Relaxed structures: F-43m AlAs(100) on Pnma Sr2Ge(001)

8 cells of AlAs(100) on 3 of Sr2Ge(001), with [011] along [100]; the film is strained by +1.2% and −3.8% in the plane and +1.3% along its normal. The learned potential PET-MAD placed the film on the substrate, for up to three pairs of terminations. DFT then relaxed up to 6 Å on each side of the interface, with the rest of the substrate held and the rest of the film rigid, and the same atoms of each slab alone.

The interface (56 Al, 56 As, 30 Ge and 60 Sr atoms), relaxed in r2SCAN+rVV10:
202
Lattice="0 8.1103 0 -15.4207 0 0 0 0 57.6" pbc="T T F"
Sr -11.565 3.68 6.72
Sr -6.424 3.68 6.72
Sr -1.284 3.68 6.72
Sr -14.143 7.034 7.362
Sr -9.003 7.034 7.362
Sr -3.863 7.034 7.362
Ge -14.139 2.035 7.517
Ge -8.999 2.035 7.517
Ge -3.858 2.035 7.517
Sr -11.569 1.112 9.119
Sr -6.429 1.112 9.119
Sr -1.289 1.112 9.119
Ge -11.574 6.03 9.157
Ge -6.433 6.03 9.157
Ge -1.293 6.03 9.157
Sr -14.139 3.962 9.968
Sr -8.998 3.962 9.968
Sr -3.858 3.962 9.968
Sr -14.136 7.96 11.408
Sr -8.995 7.96 11.408
Sr -3.855 7.96 11.408
Ge -11.566 2.056 12.11
Ge -6.425 2.056 12.11
Ge -1.285 2.056 12.11
Sr -11.566 5.287 12.331
Sr -6.425 5.287 12.331
Sr -1.285 5.287 12.331
Sr -14.136 2.823 13.837
Sr -8.995 2.823 13.837
Sr -3.855 2.823 13.837
Ge -14.136 6.054 14.058
Ge -8.995 6.054 14.058
Ge -3.855 6.054 14.058
Sr -11.566 0.151 14.761
Sr -6.425 0.151 14.761
Sr -1.285 0.151 14.761
Sr -11.566 4.206 16.192
Sr -6.425 4.206 16.192
Sr -1.285 4.206 16.192
Ge -14.136 1.999 16.894
Ge -8.995 1.999 16.894
Ge -3.855 1.999 16.894
Sr -14.136 6.878 17.116
Sr -8.995 6.878 17.116
Sr -3.855 6.878 17.116
Sr -11.566 1.232 18.621
Sr -6.425 1.232 18.621
Sr -1.285 1.232 18.621
Ge -11.566 6.111 18.843
Ge -6.425 6.111 18.843
Ge -1.285 6.111 18.843
Sr -14.136 3.904 19.545
Sr -8.995 3.904 19.545
Sr -3.855 3.904 19.545
Sr -14.136 7.96 20.977
Sr -8.995 7.96 20.977
Sr -3.855 7.96 20.977
Ge -11.566 2.056 21.679
Ge -6.425 2.056 21.679
Ge -1.285 2.056 21.679
Sr -11.566 5.287 21.901
Sr -6.425 5.287 21.901
Sr -1.285 5.287 21.901
Sr -14.136 2.823 23.406
Sr -8.995 2.823 23.406
Sr -3.855 2.823 23.406
Ge -14.136 6.054 23.628
Ge -8.995 6.054 23.628
Ge -3.855 6.054 23.628
Sr -11.537 0.085 24.314
Sr -6.43 0.11 24.419
Sr -1.264 0.181 24.359
Sr -6.401 3.932 25.85
Sr -11.59 4.12 25.797
Sr -1.299 4.004 25.925
Ge -3.832 1.822 26.374
Ge -14.253 2.006 26.414
Ge -8.955 1.923 26.466
Sr -14.297 6.806 26.716
Sr -3.714 6.802 26.735
Sr -8.902 6.893 26.814
Sr -11.862 0.855 28.068
Ge -6.229 5.963 28.199
Ge -11.476 5.923 28.268
Sr -1.252 1.321 28.637
Ge -1.356 5.885 28.601
Sr -6.211 1.151 28.679
Sr -9.295 3.795 29.062
Sr -13.757 4.231 29.467
As -14.909 7.12 29.711
As -3.738 2.023 30.348
Sr -4.078 5.214 30.309
As -7.518 6.049 30.278
As -11.485 2.169 30.54
Al -11.418 0.02 31.675
Al -7.397 3.702 31.689
Al -15.235 0.16 31.789
Al -7.554 8.061 31.777
Al -15.368 2.899 31.973
Al -3.69 0.477 32.222
Al -11.376 3.593 32.351
Al -3.653 2.988 32.59
As -9.503 8.017 33.236
As -13.5 3.992 33.318
As -1.631 3.98 33.337
As -1.67 7.892 33.322
As -13.293 8.017 33.267
As -9.277 4.013 33.353
As -5.667 4.007 33.378
As -5.711 7.951 33.36
Al -13.304 1.913 34.732
Al -9.426 1.923 34.715
Al -5.582 1.902 34.722
Al -1.764 1.866 34.707
Al -13.356 6.025 34.716
Al -9.454 6.042 34.727
Al -1.718 5.949 34.793
Al -5.623 5.985 34.806
As -15.243 1.913 36.216
As -11.366 1.93 36.2
As -7.516 1.917 36.223
As -3.667 1.914 36.226
As -11.403 5.979 36.187
As -7.557 5.991 36.244
As -3.668 5.973 36.225
As -15.226 5.987 36.251
Al -15.238 3.951 37.618
Al -11.383 3.951 37.618
Al -7.528 3.951 37.618
Al -3.673 3.951 37.618
Al -15.238 8.006 37.618
Al -11.383 8.006 37.618
Al -7.528 8.006 37.618
Al -3.673 8.006 37.618
As -13.311 3.951 39.093
As -9.456 3.951 39.093
As -5.601 3.951 39.093
As -1.746 3.951 39.093
As -13.311 8.006 39.093
As -9.456 8.006 39.093
As -5.601 8.006 39.093
As -1.746 8.006 39.093
Al -13.311 1.923 40.487
Al -9.456 1.923 40.487
Al -5.6 1.923 40.487
Al -1.745 1.923 40.487
Al -13.311 5.979 40.487
Al -9.456 5.979 40.487
Al -5.6 5.979 40.487
Al -1.745 5.979 40.487
As -15.239 1.923 41.962
As -11.384 1.923 41.962
As -7.528 1.923 41.962
As -3.673 1.923 41.962
As -15.239 5.979 41.962
As -11.384 5.979 41.962
As -7.528 5.979 41.962
As -3.673 5.979 41.962
Al -15.238 3.951 43.357
Al -11.383 3.951 43.357
Al -7.528 3.951 43.357
Al -3.673 3.951 43.357
Al -15.238 8.006 43.357
Al -11.383 8.006 43.357
Al -7.528 8.006 43.357
Al -3.673 8.006 43.357
As -13.311 3.951 44.832
As -9.456 3.951 44.832
As -5.601 3.951 44.832
As -1.746 3.951 44.832
As -13.311 8.006 44.832
As -9.456 8.006 44.832
As -5.601 8.006 44.832
As -1.746 8.006 44.832
Al -13.313 1.943 46.218
Al -9.454 1.904 46.221
Al -5.602 1.943 46.218
Al -1.743 1.904 46.221
Al -13.309 5.959 46.221
Al -9.457 5.998 46.218
Al -5.598 5.959 46.221
Al -1.747 5.998 46.218
As -15.235 1.924 47.708
As -11.383 1.926 47.702
As -7.525 1.924 47.708
As -3.673 1.926 47.702
As -15.238 5.981 47.702
As -11.38 5.979 47.708
As -7.528 5.981 47.702
As -3.669 5.979 47.708
Al -10.91 3.95 49.022
Al -8.006 3.954 49.014
Al -3.2 3.95 49.022
Al -0.296 3.954 49.014
Al -14.765 8.005 49.022
Al -11.861 8.009 49.014
Al -7.055 8.005 49.022
Al -4.151 8.009 49.014
As -9.454 3.927 50.834
As -1.743 3.927 50.834
As -13.309 7.982 50.834
As -5.598 7.982 50.834

The strained slab of F-43m AlAs(100) alone (56 Al and 56 As atoms), relaxed in r2SCAN+rVV10:
112
Lattice="0 8.1103 0 -15.4207 0 0 0 0 34.56" pbc="T T F"
As -15.057 5.999 6.948
As -11.576 1.944 6.954
As -3.865 1.942 6.953
As -7.343 5.997 6.95
Al -11.401 0.464 8.717
Al -3.691 0.462 8.716
Al -11.401 3.422 8.718
Al -3.69 3.421 8.717
Al -15.188 4.52 8.715
Al -7.476 4.518 8.716
Al -15.187 7.477 8.716
Al -7.476 7.476 8.717
As -13.295 3.973 10.139
As -9.437 3.967 10.067
As -5.583 3.971 10.139
As -1.727 3.966 10.066
As -13.294 8.022 10.139
As -9.438 8.027 10.066
As -5.582 8.021 10.14
As -1.728 8.027 10.066
Al -13.319 1.942 11.537
Al -9.409 1.941 11.497
Al -5.609 1.941 11.538
Al -1.698 1.941 11.497
Al -13.27 5.997 11.542
Al -9.47 5.997 11.492
Al -5.559 5.996 11.542
Al -1.759 5.997 11.492
As -15.231 1.939 13.009
As -11.354 1.94 12.976
As -7.521 1.939 13.009
As -3.644 1.94 12.976
As -15.237 5.995 12.976
As -11.355 5.995 13.009
As -7.526 5.995 12.976
As -3.644 5.995 13.009
Al -15.222 3.967 14.382
Al -11.366 3.967 14.382
Al -7.511 3.967 14.382
Al -3.656 3.967 14.382
Al -15.222 8.022 14.382
Al -11.366 8.022 14.382
Al -7.511 8.022 14.382
Al -3.656 8.022 14.382
As -13.294 3.967 15.857
As -9.439 3.967 15.857
As -5.584 3.967 15.857
As -1.729 3.967 15.857
As -13.294 8.022 15.857
As -9.439 8.022 15.857
As -5.584 8.022 15.857
As -1.729 8.022 15.857
Al -13.294 1.939 17.252
Al -9.439 1.939 17.252
Al -5.584 1.939 17.252
Al -1.728 1.939 17.252
Al -13.294 5.994 17.252
Al -9.439 5.994 17.252
Al -5.584 5.994 17.252
Al -1.728 5.994 17.252
As -15.222 1.939 18.727
As -11.367 1.939 18.727
As -7.511 1.939 18.727
As -3.656 1.939 18.727
As -15.222 5.994 18.727
As -11.367 5.994 18.727
As -7.511 5.994 18.727
As -3.656 5.994 18.727
Al -15.222 3.967 20.121
Al -11.366 3.967 20.121
Al -7.511 3.967 20.121
Al -3.656 3.967 20.121
Al -15.222 8.022 20.121
Al -11.366 8.022 20.121
Al -7.511 8.022 20.121
Al -3.656 8.022 20.121
As -13.294 3.967 21.596
As -9.439 3.967 21.596
As -5.584 3.967 21.596
As -1.729 3.967 21.596
As -13.294 8.022 21.596
As -9.439 8.022 21.596
As -5.584 8.022 21.596
As -1.729 8.022 21.596
Al -9.437 1.919 22.985
Al -1.726 1.919 22.985
Al -13.296 1.959 22.982
Al -5.585 1.959 22.982
Al -13.292 5.974 22.985
Al -9.44 6.014 22.982
Al -5.582 5.974 22.985
Al -1.73 6.014 22.982
As -15.218 1.94 24.472
As -11.366 1.941 24.467
As -7.508 1.94 24.472
As -3.656 1.941 24.467
As -15.222 5.996 24.467
As -11.363 5.995 24.472
As -7.511 5.996 24.467
As -3.653 5.995 24.472
Al -10.893 3.966 25.786
Al -7.989 3.969 25.779
Al -3.183 3.966 25.786
Al -0.279 3.969 25.779
Al -14.748 8.021 25.786
Al -11.844 8.024 25.779
Al -7.038 8.021 25.786
Al -4.134 8.024 25.779
As -9.437 3.942 27.599
As -1.726 3.942 27.599
As -13.292 7.998 27.599
As -5.582 7.998 27.599
